Relaxed point defects in Rh2ScGa (Fm-3m)

Each is one defect in a periodic cell, named by the atoms that it adds and removes. Nearby atoms may have rearranged, and its site needn't be the most stable one. Unless it was free, the lattice is the bulk crystal's, which may come from another functional.

One Ga vacancy (Ga15Rh32Sc16), relaxed in r2SCAN:
63
Lattice="-6.1837 6.1837 -6.1837 6.1837 6.1837 -6.1837 6.1837 -6.1837 -6.1837" pbc="T T T"
Rh 4.635 4.635 -13.915
Ga 3.092 0.006 -12.361
Ga 0.006 3.092 -12.361
Ga 6.178 3.092 -12.361
Ga 3.092 6.178 -12.361
Sc 3.092 3.092 -12.316
Rh 1.528 1.528 -10.839
Rh 4.655 1.528 -10.839
Rh 7.732 1.549 -10.818
Rh 1.528 4.655 -10.839
Rh 4.655 4.655 -10.839
Rh 1.549 7.732 -10.818
Ga 0.006 0.006 -9.276
Ga 6.178 0.006 -9.276
Sc 9.276 0 -9.276
Sc 3.092 0.051 -9.276
Sc 0.051 3.092 -9.276
Sc 6.133 3.092 -9.276
Sc 3.092 6.133 -9.276
Ga 0.006 6.178 -9.276
Ga 6.178 6.178 -9.276
Sc 0 9.276 -9.276
Rh 1.549 -1.548 -7.733
Rh 4.635 -1.548 -7.733
Rh 7.733 -1.549 -7.732
Rh -1.548 1.549 -7.733
Rh 1.528 1.528 -7.712
Rh 4.655 1.528 -7.712
Rh 7.732 1.549 -7.733
Rh -1.548 4.635 -7.733
Rh 1.528 4.655 -7.712
Rh 4.655 4.655 -7.712
Rh -1.549 7.733 -7.732
Rh 1.549 7.732 -7.733
Sc 3.092 -3.092 -6.184
Sc 0 0 -6.184
Ga 3.092 0.006 -6.19
Sc 6.184 0 -6.184
Sc -3.092 3.092 -6.184
Ga 0.006 3.092 -6.19
Sc 3.092 3.092 -6.235
Ga 6.178 3.092 -6.19
Sc 0 6.184 -6.184
Ga 3.092 6.178 -6.19
Rh 4.636 -4.635 -4.635
Rh 1.548 -1.549 -4.635
Rh 4.636 -1.549 -4.635
Rh -1.549 1.548 -4.635
Rh 1.549 1.549 -4.636
Rh 4.635 1.549 -4.636
Rh -4.635 4.636 -4.635
Rh -1.549 4.636 -4.635
Rh 1.549 4.635 -4.636
Rh 4.635 4.635 -4.636
Ga 3.092 -3.092 -3.092
Sc 3.092 0 -3.092
Ga -3.092 3.092 -3.092
Sc 0 3.092 -3.092
Ga 3.092 3.092 -3.092
Rh 1.548 -1.549 -1.549
Rh -1.549 1.548 -1.549
Rh 1.549 1.549 -1.548
Sc 0 0 0
